Relaxed structures from a DFT study of an O vacancy in amorphous In-Ga-Zn oxide (In:Ga:Zn = 1:4:1)

They can include metastable forms and reference structures, such as a clean host or a free molecule. Learned potentials proposed many of the starting structures, and made any amorphous part.

A periodic cell (Ga48In12O101Zn12, charge +2), relaxed in r2SCAN:
173
Lattice="12.8 0 0 0 12.8 0 0 0 12.8" pbc="T T T"
O 5.495 0.1 0.229
O 6.751 4.734 0.223
O 2.895 5.869 0.23
Ga 5.635 1.919 0.297
O 0.036 3.923 0.31
Zn 11.948 5.642 0.375
Zn 1.507 7.175 0.398
O 8.576 9.916 0.404
Ga 1.802 10.889 0.421
O 11.19 10.763 0.459
O 11.98 1.076 0.587
O 3.992 2.81 0.609
O 9.31 3.167 0.634
In 7.083 11.407 0.623
Ga 2.856 1.434 1.131
Zn 8.706 1.423 1.216
O 10.26 5.635 1.194
Ga 4.392 9.069 1.322
O 10.886 8.37 1.431
O 7.861 6.816 1.577
O 3.185 10.415 1.633
O 6.714 2.261 1.72
Zn 1.268 4.225 1.682
Ga 9.903 10.023 1.719
O 5.996 9.924 1.805
In 4.032 5.609 1.912
O 0.422 6.341 1.857
O 1.369 12.091 1.923
Ga 6.966 4.187 1.966
Ga 0.204 0.71 2.13
Ga 9.96 4.103 2.126
Ga 9.593 7.194 2.133
O 1.455 2.112 2.158
O 4.785 7.492 2.166
O 3.735 0.581 2.44
Zn 6.738 8.012 2.52
O 7.111 12.188 2.586
O 9.934 11.435 2.927
O 9.25 1.394 3.039
O 2.593 4.472 3.019
O 5.52 4.673 3.013
O 8.864 8.858 2.991
O 8.395 4.229 3.114
Ga 2.924 11.738 3.096
In 5.648 0.906 3.209
O 11.277 3.384 3.202
Ga 12.422 7.059 3.352
Ga 6.169 10.622 3.62
O 12.049 0.522 3.678
O 10.594 6.618 3.698
Ga 8.485 12.563 3.848
O 0.117 8.72 3.943
Ga 10.745 1.763 4.052
O 4.871 11.85 4.093
In 2.589 2.323 4.157
O 6.264 8.827 4.232
Ga 11.13 11.633 4.322
O 2.765 10.384 4.401
O 4.658 2.379 4.544
Zn 8.213 2.854 4.473
Zn 12.36 4.261 4.495
O 3.061 7.433 4.477
O 7.208 1.145 4.609
Zn 2.276 5.663 4.593
Ga 1.881 8.837 4.619
O 2.287 0.231 4.661
Ga 8.726 9.405 4.74
Ga 5.169 4.268 4.842
O 0.353 5.998 4.764
O 7.675 10.978 4.825
O 0.891 2.995 5.113
O 9.849 12.731 5.225
O 10.454 9.969 5.27
O 12.629 11.16 5.254
Ga 9.95 6.666 5.431
In 4.937 7.827 5.427
O 9.959 2.459 5.625
O 5.876 5.945 5.603
O 6.75 3.564 5.747
O 3.478 4.53 5.705
O 8.513 7.784 5.702
Ga 12.154 9.254 5.745
Ga 0.941 12.522 5.828
In 3.756 11.582 5.935
O 9.149 5.132 6.098
In 6.054 1.593 6.348
O 1.087 8.775 6.336
O 11.353 7.473 6.356
O 5.369 10.32 6.414
O 11.895 4.458 6.536
Ga 7.317 5.188 6.489
Ga 9.239 0.889 6.816
Ga 12.646 6.194 6.832
Ga 7.044 11.157 6.838
O 0.104 0.934 6.896
Ga 0.292 2.778 6.87
O 4.418 0.466 7.032
O 1.96 11.482 7.024
O 7.502 0.129 7.05
Ga 10.106 3.751 7.093
Zn 10.232 10.977 7.114
O 3.812 8.343 7.161
O 8.531 10.034 7.173
O 1.667 6.241 7.272
Ga 2.904 4.816 7.436
Ga 8.058 8.299 7.469
O 6.318 7.877 7.729
Ga 2.111 8.017 7.688
O 11.87 9.967 7.747
O 8.786 2.475 7.823
O 1.738 3.409 7.905
O 10.24 12.661 7.973
Ga 5.157 9.336 8.094
Ga 0.843 10.675 8.23
O 11.651 2.63 8.287
O 7.328 5.357 8.331
O 5.868 2.259 8.414
O 6.409 10.655 8.608
O 10.166 4.826 8.714
Zn 5.635 6.291 8.75
O 12.4 6.941 8.734
O 9.167 7.557 8.72
Ga 4.467 1.041 8.78
O 3.969 5.365 8.771
In 11.9 0.616 8.934
In 11.037 8.439 8.922
O 1.654 9.231 9.038
Ga 7.551 2.195 9.178
Ga 8.784 5.839 9.374
O 0.534 12.034 9.381
Ga 11.466 3.911 9.59
O 2.994 1.645 9.704
Ga 1.574 3.097 9.737
O 4.607 8.815 9.796
O 7.762 0.571 10.012
O 0.304 4.582 9.986
Ga 6.752 11.742 9.989
O 5.035 12.636 10.049
Ga 0.475 6.39 10.248
O 2.167 7.055 10.454
O 8.503 10.989 10.495
O 0.427 1.868 10.645
O 7.9 3.409 10.579
Zn 1.596 0.041 10.791
O 5.677 5.802 10.778
O 10.897 0.173 10.907
O 10.546 8.956 10.895
In 2.74 9.063 10.873
O 2.658 3.865 11.029
In 3.603 5.701 10.987
Ga 9.12 12.661 11.038
O 10.834 3.253 11.181
O 8.938 5.724 11.227
O 5.49 2.562 11.331
Ga 6.372 4.199 11.285
O 7.403 8.203 11.313
Ga 5.736 8.961 11.25
Ga 3.617 2.38 11.401
Ga 8.821 9.446 11.434
O 6.005 10.8 11.589
O 2.997 11.01 11.627
Ga 4.458 12.088 11.723
Ga 9.248 3.971 11.8
O 12.557 6.928 11.872
O 0.615 11.752 12.092
O 2.92 0.783 12.184
Ga 12.267 2.491 12.158
O 4.325 8.508 12.356
Ga 11.726 12.265 12.41
Zn 7.624 6.597 12.486
In 11.93 8.927 12.491
O 1.268 9.076 12.693
O 8.534 0.047 12.771

A periodic cell (Ga48In12O101Zn12, charge +2), relaxed in HSE06:
173
Lattice="12.8 0 0 0 12.8 0 0 0 12.8" pbc="T T T"
O 5.484 0.083 0.214
O 6.783 4.721 0.223
Ga 5.605 1.895 0.305
O 0.042 3.922 0.313
O 2.904 5.862 0.255
Zn 11.952 5.642 0.404
Zn 1.501 7.174 0.379
O 8.571 9.947 0.408
Ga 1.805 10.879 0.402
O 11.194 10.768 0.453
O 12.001 1.073 0.571
O 3.958 2.76 0.603
O 9.321 3.166 0.626
In 7.072 11.418 0.628
Ga 2.844 1.366 1.125
Zn 8.683 1.437 1.213
O 10.261 5.636 1.22
Ga 4.396 9.086 1.313
O 10.867 8.386 1.42
Zn 1.328 4.225 1.632
O 7.87 6.852 1.566
O 3.157 10.392 1.641
O 6.68 2.253 1.72
Ga 9.899 10.032 1.715
O 5.988 9.944 1.811
O 0.422 6.366 1.86
O 1.394 12.127 1.886
Ga 6.936 4.168 1.964
In 4.019 5.659 1.952
Ga 0.202 0.72 2.125
Ga 9.942 4.101 2.127
Ga 9.594 7.205 2.137
O 1.474 2.101 2.159
O 4.786 7.519 2.166
O 3.753 0.548 2.431
Zn 6.746 8.039 2.52
O 7.097 12.194 2.591
O 9.932 11.427 2.937
O 9.226 1.387 3.037
O 2.598 4.492 3.016
O 5.505 4.684 3.009
O 8.863 8.866 3
O 8.37 4.212 3.098
Ga 2.92 11.732 3.09
In 5.636 0.901 3.228
O 11.244 3.378 3.218
Ga 12.425 7.052 3.363
Ga 6.164 10.625 3.632
O 12.033 0.524 3.657
O 10.593 6.641 3.703
Ga 8.475 12.56 3.843
Ga 10.718 1.748 4.047
O 0.12 8.712 3.952
In 2.578 2.312 4.145
O 4.872 11.85 4.109
O 6.236 8.835 4.24
Ga 11.126 11.64 4.326
O 2.757 10.4 4.403
O 4.633 2.39 4.529
Zn 8.2 2.85 4.472
Zn 12.354 4.238 4.503
O 3.05 7.436 4.469
O 7.187 1.148 4.613
Zn 2.261 5.658 4.603
Ga 1.883 8.849 4.608
O 2.278 0.235 4.652
Ga 8.741 9.417 4.744
Ga 5.157 4.268 4.84
O 0.339 5.982 4.765
O 7.677 10.975 4.823
O 0.914 3.006 5.124
O 9.847 12.751 5.204
O 10.464 9.975 5.278
O 12.621 11.17 5.26
Ga 9.951 6.675 5.433
In 4.926 7.803 5.404
O 9.946 2.459 5.623
O 5.885 5.947 5.59
O 3.49 4.564 5.721
O 8.526 7.799 5.707
Ga 12.16 9.251 5.742
O 6.732 3.563 5.75
Ga 0.947 12.519 5.829
In 3.759 11.595 5.935
O 9.147 5.141 6.097
O 11.367 7.467 6.349
O 1.099 8.8 6.328
In 6.059 1.592 6.356
O 5.365 10.355 6.442
Ga 7.313 5.186 6.484
O 11.898 4.446 6.551
Ga 9.242 0.888 6.809
Ga 12.639 6.185 6.841
Ga 7.049 11.159 6.848
O 0.12 0.938 6.891
Ga 0.309 2.776 6.877
O 7.508 0.131 7.038
O 4.418 0.485 7.026
O 1.968 11.483 7.021
Ga 10.101 3.752 7.085
O 3.838 8.331 7.141
Zn 10.244 10.958 7.131
O 8.533 10.035 7.166
O 1.658 6.257 7.267
Ga 2.899 4.834 7.443
Ga 8.068 8.303 7.473
Ga 2.131 8.028 7.655
O 8.799 2.467 7.826
O 6.338 7.876 7.752
O 11.877 9.947 7.767
O 1.741 3.427 7.915
O 10.258 12.66 7.945
Ga 5.177 9.331 8.088
Ga 0.856 10.665 8.227
O 11.677 2.614 8.298
O 7.336 5.361 8.322
O 5.883 2.246 8.413
O 6.435 10.642 8.616
O 10.169 4.805 8.711
O 9.189 7.551 8.708
Ga 4.472 1.045 8.779
O 3.947 5.401 8.78
Zn 5.64 6.28 8.766
O 12.393 6.938 8.751
In 11.898 0.606 8.918
In 11.045 8.434 8.951
O 1.684 9.223 9.022
Ga 7.562 2.182 9.176
Ga 8.797 5.835 9.359
O 0.533 12.036 9.359
Ga 11.474 3.9 9.586
O 3.008 1.661 9.701
Ga 1.578 3.106 9.742
O 4.613 8.831 9.792
O 7.774 0.559 10.002
O 0.303 4.586 9.988
Ga 6.76 11.737 9.989
O 5.037 12.625 10.032
Ga 0.468 6.391 10.264
O 2.156 7.052 10.521
O 8.51 10.99 10.504
O 7.892 3.388 10.584
O 0.441 1.878 10.655
Zn 1.576 0.054 10.783
O 5.657 5.77 10.788
O 10.894 0.164 10.903
O 10.545 8.96 10.906
In 2.753 9.056 10.863
O 2.665 3.863 11.032
In 3.596 5.693 11.002
Ga 9.118 12.658 11.049
O 10.841 3.257 11.18
O 8.932 5.703 11.209
Ga 5.742 8.97 11.244
Ga 6.373 4.182 11.299
O 7.406 8.213 11.325
Ga 3.607 2.371 11.411
O 5.478 2.56 11.352
Ga 8.819 9.455 11.446
O 6.013 10.802 11.583
O 3.01 10.983 11.632
Ga 4.456 12.079 11.7
Ga 9.244 3.955 11.788
O 12.536 6.928 11.878
O 0.619 11.743 12.076
O 2.923 0.755 12.165
Ga 12.272 2.498 12.157
O 4.337 8.517 12.353
Ga 11.736 12.262 12.399
Zn 7.643 6.591 12.484
In 11.924 8.927 12.5
O 1.252 9.078 12.681
O 8.508 0.06 12.767

A periodic cell (Ga48In12O101Zn12, charge +2), relaxed in r2SCAN:
173
Lattice="12.8 0 0 0 12.8 0 0 0 12.8" pbc="T T T"
O 4.713 4.491 0.088
O 7.455 4.568 0.154
Ga 5.585 1.56 0.338
O 12.775 3.927 0.342
Zn 11.908 5.714 0.265
O 8.578 9.883 0.315
O 11.224 10.79 0.425
O 2.543 6.037 0.535
In 7.028 11.288 0.543
O 11.939 1.235 0.566
O 9.621 2.967 0.57
Ga 1.601 10.658 0.814
Zn 1.566 7.66 0.935
Ga 2.731 0.847 1.173
Zn 8.787 1.362 1.22
O 10.282 5.601 1.247
Ga 4.308 8.744 1.304
Zn 1.345 4.685 1.428
O 10.798 8.372 1.358
O 7.843 6.92 1.481
O 6.878 2.11 1.573
Ga 9.896 10.026 1.626
O 4.341 1.563 1.741
O 2.574 9.195 1.695
O 5.724 9.909 1.733
O 2.923 11.881 1.654
In 4.154 5.443 1.831
O 0.242 6.502 1.84
Ga 7.067 4.008 1.883
Ga 10.083 3.974 2.033
Ga 9.559 7.161 2.084
Ga 12.567 1.804 2.198
O 1.587 1.809 2.289
O 4.915 7.328 2.361
Zn 6.803 8.145 2.506
O 0.603 11.111 2.502
O 7.125 12.047 2.597
O 11.529 3.202 2.942
O 2.56 4.399 2.924
O 8.737 8.923 2.93
O 8.516 4.077 3.021
O 5.637 4.464 2.961
O 9.336 1.183 3.055
O 10.125 11.23 3.068
In 5.693 0.977 3.232
Ga 2.227 11.603 3.325
Ga 12.252 7.035 3.397
Ga 5.99 10.682 3.46
Ga 11.902 11.524 3.472
O 12.098 0.621 3.588
O 10.413 6.756 3.751
Ga 8.52 12.513 3.903
O 12.727 8.73 3.967
In 2.558 2.485 4.111
O 2.807 7.315 4.208
O 4.972 12.001 4.222
Ga 10.648 1.441 4.346
O 6.124 9.012 4.264
O 2.83 10.255 4.417
Zn 8.273 2.927 4.543
Zn 2.088 5.549 4.492
Ga 1.752 8.777 4.482
O 2.219 0.173 4.626
O 4.628 2.315 4.573
Zn 12.167 4.1 4.575
Ga 8.883 9.461 4.647
O 7.265 1.151 4.681
O 0.174 5.881 4.693
Ga 5.167 4.227 4.766
In 4.733 7.655 4.902
O 7.773 10.977 4.875
O 0.82 2.914 5.16
O 10.166 2.904 5.323
O 12.466 11.277 5.254
O 5.823 5.951 5.433
O 9.77 0.139 5.46
O 3.407 4.446 5.548
Ga 9.815 6.796 5.51
O 10.355 9.847 5.63
O 6.727 3.603 5.736
O 8.413 7.999 5.788
Ga 12.091 9.18 5.82
In 3.734 11.587 5.918
Ga 0.902 12.547 5.894
O 9.037 5.234 6.061
O 1.061 8.703 6.226
In 6.022 1.668 6.327
O 11.315 7.426 6.391
Ga 7.21 5.278 6.48
Ga 6.96 11.095 6.513
O 11.911 4.447 6.624
Zn 10.851 11.459 6.602
O 3.779 8.179 6.81
O 4.444 0.471 6.937
Ga 0.241 2.752 6.947
Ga 12.615 6.163 6.861
O 5.277 10.474 6.861
O 0.06 0.891 6.984
Ga 10.066 3.827 7.001
O 1.938 11.471 7.001
O 1.662 6.151 7.126
Ga 9.159 0.757 7.16
Ga 2.908 4.722 7.337
O 7.424 12.726 7.3
Ga 2.103 7.925 7.533
O 8.735 2.498 7.629
Ga 7.966 8.399 7.586
O 12.019 10.013 7.725
O 1.731 3.337 7.942
O 6.319 7.712 7.853
Ga 4.988 8.969 7.94
O 7.839 10.222 7.891
O 10.352 12.554 8.094
O 11.589 2.584 8.3
O 7.345 5.257 8.316
Ga 0.933 10.66 8.32
O 5.946 2.14 8.417
O 10.112 4.844 8.608
O 4.005 5.232 8.599
O 9.21 7.559 8.614
Ga 4.723 0.732 8.727
O 12.52 7.068 8.667
In 11.052 8.505 8.835
Zn 5.633 6.058 8.862
O 1.845 9.166 8.899
In 12.01 0.609 9.122
Ga 7.475 11.856 9.121
Ga 7.597 2.391 9.195
Ga 8.775 5.871 9.357
Ga 11.351 3.924 9.547
O 5.647 12.1 9.521
O 0.621 11.941 9.569
O 3.297 1.106 9.75
O 4.63 8.839 9.722
O 8.208 0.729 9.781
Ga 1.416 3.306 9.772
O 0.172 4.682 9.964
Ga 0.485 6.479 10.245
O 8.544 11.091 10.424
O 2.227 6.962 10.497
O 0.366 1.974 10.556
O 7.713 3.516 10.611
O 2.781 3.829 10.837
O 5.653 5.868 10.824
In 2.727 9.014 10.846
O 10.468 9.083 10.756
Zn 1.948 12.591 10.906
O 11.015 0.134 11.037
Ga 3.646 2.267 11.147
O 10.7 3.248 11.097
O 7.539 8.034 11.104
Ga 9.208 12.71 11.127
O 9.152 5.721 11.153
Ga 5.769 8.543 11.168
O 3.21 11.036 11.207
Ga 4.942 11.561 11.184
Ga 8.72 9.475 11.301
O 5.449 2.419 11.51
In 3.59 5.716 11.465
Ga 6.139 4.231 11.638
O 6.16 10.279 11.65
O 12.258 6.946 11.678
Ga 9.085 3.949 11.863
Ga 12.163 2.57 12.059
O 2.66 1.22 12.242
O 4.317 8.165 12.305
Zn 7.915 6.585 12.413
In 11.796 8.893 12.354
O 1.096 9.176 12.415
O 0.902 11.982 12.523
Ga 11.931 12.32 12.541
O 5.533 12.621 12.606
O 8.503 12.778 12.792

A periodic cell (Ga48In12O101Zn12, charge +2), relaxed in HSE06:
173
Lattice="12.8 0 0 0 12.8 0 0 0 12.8" pbc="T T T"
O 4.699 4.487 0.09
O 7.438 4.561 0.154
Ga 5.567 1.552 0.347
O 12.78 3.938 0.338
Zn 11.906 5.726 0.277
O 8.579 9.913 0.32
O 11.228 10.796 0.417
O 2.557 6.045 0.531
O 11.951 1.242 0.554
O 9.601 2.973 0.565
In 7.024 11.298 0.55
Ga 1.587 10.656 0.827
Zn 1.572 7.666 0.925
Ga 2.717 0.847 1.173
Zn 8.763 1.368 1.218
O 10.287 5.605 1.265
O 10.791 8.383 1.345
Ga 4.309 8.749 1.298
Zn 1.353 4.705 1.419
O 7.859 6.929 1.474
O 6.854 2.106 1.579
Ga 9.901 10.033 1.623
O 4.332 1.539 1.75
O 2.579 9.202 1.684
O 5.722 9.911 1.731
O 2.895 11.889 1.663
In 4.162 5.446 1.821
O 0.249 6.516 1.842
Ga 7.056 3.997 1.881
Ga 10.073 3.975 2.025
Ga 9.565 7.172 2.085
Ga 12.556 1.805 2.194
O 1.576 1.811 2.29
O 4.915 7.323 2.323
Zn 6.798 8.132 2.503
O 0.594 11.101 2.516
O 7.109 12.044 2.605
O 11.517 3.198 2.933
O 2.572 4.403 2.915
O 8.741 8.92 2.933
O 8.507 4.06 3.01
O 5.634 4.47 2.96
O 9.311 1.172 3.058
O 10.131 11.217 3.071
In 5.671 0.965 3.242
Ga 2.212 11.605 3.333
Ga 12.264 7.028 3.406
Ga 5.978 10.672 3.456
Ga 11.898 11.526 3.485
O 12.074 0.623 3.572
O 10.422 6.772 3.751
Ga 8.492 12.514 3.913
O 12.748 8.712 3.989
In 2.553 2.494 4.095
O 2.835 7.331 4.236
O 4.971 11.991 4.224
Ga 10.627 1.431 4.335
O 6.101 9.003 4.255
O 2.822 10.268 4.425
Zn 8.267 2.921 4.539
Zn 2.1 5.562 4.475
Ga 1.766 8.781 4.5
O 2.214 0.174 4.628
O 4.611 2.321 4.566
Zn 12.182 4.085 4.571
Ga 8.904 9.469 4.639
O 7.239 1.148 4.682
O 0.183 5.862 4.678
Ga 5.161 4.231 4.761
In 4.745 7.653 4.946
O 7.775 10.967 4.879
O 0.832 2.904 5.161
O 10.161 2.89 5.321
O 12.471 11.299 5.262
O 5.831 5.948 5.434
O 9.754 0.138 5.455
O 3.411 4.464 5.547
Ga 9.821 6.796 5.504
O 10.378 9.841 5.619
O 6.717 3.599 5.732
O 8.435 8.011 5.792
Ga 12.098 9.156 5.831
In 3.737 11.587 5.917
Ga 0.915 12.55 5.906
O 9.042 5.235 6.056
O 1.074 8.723 6.24
In 6.012 1.673 6.321
O 11.33 7.407 6.379
Ga 7.217 5.268 6.473
Ga 6.962 11.093 6.513
O 11.916 4.438 6.624
Zn 10.866 11.454 6.594
O 3.788 8.184 6.829
O 4.459 0.463 6.932
Ga 0.253 2.749 6.948
Ga 12.607 6.151 6.893
O 5.278 10.477 6.859
O 0.092 0.896 7.002
Ga 10.07 3.82 6.993
O 1.949 11.468 7.006
O 1.649 6.164 7.141
Ga 9.162 0.749 7.16
Ga 2.902 4.735 7.329
O 7.435 12.715 7.3
Ga 2.11 7.932 7.537
O 8.747 2.489 7.631
Ga 7.974 8.397 7.583
O 12.022 9.994 7.736
O 1.729 3.356 7.944
O 6.325 7.724 7.851
Ga 5 8.98 7.947
O 7.832 10.216 7.889
O 10.376 12.562 8.076
O 11.602 2.579 8.302
O 7.354 5.275 8.303
Ga 0.937 10.654 8.318
O 5.961 2.124 8.404
O 10.116 4.83 8.601
O 4.004 5.249 8.575
O 9.222 7.566 8.613
Ga 4.737 0.723 8.721
O 12.496 7.066 8.684
Zn 5.637 6.052 8.867
In 11.054 8.514 8.863
O 1.84 9.159 8.91
In 12.017 0.61 9.122
Ga 7.484 11.849 9.118
Ga 7.605 2.372 9.191
Ga 8.789 5.871 9.338
Ga 11.352 3.913 9.546
O 5.662 12.101 9.521
O 0.62 11.944 9.556
O 4.639 8.853 9.723
O 8.223 0.716 9.771
O 3.321 1.089 9.752
Ga 1.406 3.324 9.769
O 0.164 4.692 9.961
Ga 0.48 6.487 10.256
O 8.557 11.085 10.416
O 2.222 6.962 10.518
O 0.358 1.996 10.551
O 7.697 3.485 10.615
O 2.786 3.822 10.821
O 5.631 5.838 10.824
In 2.734 9.012 10.848
O 10.465 9.082 10.77
Zn 1.956 12.569 10.906
O 11.015 0.127 11.031
Ga 3.636 2.257 11.141
O 10.702 3.261 11.102
O 9.125 5.702 11.135
O 7.529 8.049 11.126
Ga 9.21 12.701 11.127
Ga 5.769 8.576 11.173
O 3.226 11.028 11.182
Ga 4.949 11.569 11.18
Ga 8.717 9.483 11.315
O 5.428 2.416 11.529
In 3.583 5.701 11.463
Ga 6.126 4.217 11.644
O 6.175 10.302 11.649
O 12.258 6.96 11.685
Ga 9.068 3.937 11.85
Ga 12.167 2.586 12.059
O 2.66 1.216 12.244
O 4.318 8.198 12.295
Zn 7.906 6.575 12.409
In 11.797 8.902 12.359
O 1.089 9.184 12.416
O 0.901 11.975 12.525
Ga 11.935 12.325 12.533
O 5.529 12.618 12.61
O 8.49 12.785 12.781

A periodic cell (Ga48In12O101Zn12, charge +2), relaxed in r2SCAN:
173
Lattice="12.8 0 0 0 12.8 0 0 0 12.8" pbc="T T T"
O 4.628 4.106 0.104
O 7.375 4.622 0.199
Zn 11.891 5.716 0.263
O 8.649 10.083 0.3
O 12.654 3.897 0.444
O 2.584 5.925 0.376
Ga 1.834 10.612 0.445
O 11.324 10.776 0.375
O 5.505 12.734 0.36
O 11.565 1.208 0.619
O 9.531 3.079 0.616
In 6.934 11.169 0.664
Zn 1.637 7.582 0.83
Ga 2.282 0.68 1.142
Zn 9.437 1.226 1.131
O 10.267 5.636 1.241
O 10.839 8.399 1.306
Ga 4.302 8.704 1.288
Zn 1.342 4.622 1.405
O 7.895 6.996 1.438
O 6.656 2.183 1.583
O 2.551 9.145 1.587
Ga 9.963 10.058 1.65
In 4.13 5.342 1.759
O 0.309 6.47 1.782
O 5.637 9.914 1.803
Ga 7.024 3.993 1.916
O 2.109 11.778 1.867
O 1.312 2.007 1.987
Ga 10 4.069 2.101
O 4.945 7.187 2.054
Ga 9.596 7.228 2.09
Ga 12.364 1.739 2.246
O 3.614 0.976 2.496
Zn 6.72 7.908 2.556
O 7.076 12.042 2.57
O 2.571 4.389 2.925
O 8.895 8.93 2.94
O 9.976 11.468 2.857
In 5.633 0.998 3.048
O 9.27 1.313 3.013
O 5.607 4.494 2.998
O 11.364 3.178 3.122
O 8.451 4.149 3.096
Ga 12.386 7.061 3.36
Ga 3.057 11.951 3.424
Ga 6.086 10.613 3.626
O 12.028 0.598 3.673
O 10.56 6.669 3.688
Ga 8.413 12.545 3.827
O 0.102 8.742 3.883
In 2.625 2.337 3.951
O 4.862 11.958 4.084
O 6.218 8.816 4.169
Ga 10.588 1.559 4.298
Ga 11.156 11.633 4.264
O 3.069 7.434 4.36
O 2.88 10.374 4.444
O 7.163 1.135 4.526
Zn 8.136 2.864 4.495
Zn 12.441 4.167 4.465
Zn 2.32 5.646 4.506
Ga 1.902 8.852 4.472
O 4.669 2.369 4.625
O 0.365 5.942 4.672
Ga 8.768 9.438 4.691
O 2.305 0.264 4.766
Ga 5.203 4.244 4.841
O 7.667 10.971 4.826
O 0.961 2.92 5.089
O 12.664 11.191 5.193
O 9.85 12.749 5.225
O 10.479 10.012 5.255
Ga 9.941 6.689 5.432
In 4.91 7.768 5.372
O 5.955 5.953 5.513
O 9.85 2.479 5.697
O 3.534 4.625 5.687
O 8.522 7.842 5.668
Ga 12.193 9.28 5.713
O 6.759 3.544 5.804
Ga 0.932 12.534 5.876
O 9.158 5.152 6.095
In 3.739 11.474 6.107
O 1.125 8.776 6.22
In 5.948 1.561 6.312
O 11.39 7.466 6.313
O 5.428 10.281 6.344
O 11.928 4.417 6.471
Ga 7.323 5.189 6.499
Ga 12.681 6.16 6.774
Ga 7.062 11.164 6.822
Ga 9.17 0.928 6.946
Ga 0.361 2.779 6.879
O 7.468 0.154 7.006
O 0.101 0.934 6.954
O 4.426 0.351 7.108
Ga 10.116 3.771 7.127
O 3.817 8.382 7.08
Zn 10.249 10.984 7.146
O 1.891 11.483 7.112
O 1.713 6.244 7.157
O 8.543 10.059 7.216
Ga 2.951 4.833 7.442
Ga 8.053 8.312 7.447
Ga 2.111 8.024 7.588
O 11.882 9.944 7.713
O 6.338 7.836 7.78
O 8.755 2.52 7.919
O 1.774 3.432 7.933
Ga 5.186 9.297 8.05
O 10.242 12.679 8.016
O 11.651 2.652 8.282
O 7.338 5.315 8.335
Ga 0.786 10.674 8.331
O 5.738 2.251 8.409
O 9.184 7.513 8.63
O 6.356 10.7 8.565
O 10.238 4.893 8.663
O 12.477 6.873 8.651
Ga 4.341 1.033 8.836
O 3.971 5.366 8.812
In 11.067 8.328 8.831
Zn 5.666 6.194 8.884
In 11.918 0.648 8.993
O 1.645 9.184 8.984
Ga 7.413 2.338 9.211
Ga 8.802 5.815 9.359
O 2.694 1.347 9.566
Ga 11.496 3.953 9.587
O 0.398 11.916 9.603
O 4.561 8.878 9.739
Ga 1.666 2.971 9.78
O 7.677 0.65 9.974
Ga 6.678 11.774 9.96
O 0.369 4.506 10.064
O 4.974 12.637 10.105
Ga 0.502 6.338 10.225
O 8.442 11.103 10.449
O 2.189 6.968 10.459
O 7.77 3.51 10.613
O 0.322 1.872 10.7
O 10.473 9.08 10.708
Zn 1.64 0.164 10.777
In 2.713 8.986 10.814
O 5.676 5.783 10.909
Ga 9.084 12.755 10.941
O 10.875 0.184 10.992
O 2.827 3.687 11.012
O 10.7 3.338 11.114
In 3.579 5.649 11.203
O 9.042 5.81 11.179
O 7.405 8.271 11.23
Ga 5.696 8.932 11.183
Ga 8.781 9.53 11.309
O 5.663 2.297 11.475
O 5.978 10.755 11.55
Ga 6.218 4.152 11.611
O 12.23 6.881 11.612
O 3.051 10.919 11.804
Ga 4.428 12.118 11.782
Ga 9.095 4.054 11.885
Ga 3.89 2.617 12.023
Ga 12.079 2.593 12.105
O 3.15 0.967 12.339
O 4.33 8.315 12.259
In 11.793 8.845 12.301
O 1.053 9.163 12.295
Zn 7.708 6.656 12.375
O 0.891 12.305 12.53
Ga 11.864 12.333 12.453
O 8.263 0.38 12.642
Ga 6.623 1.342 12.742
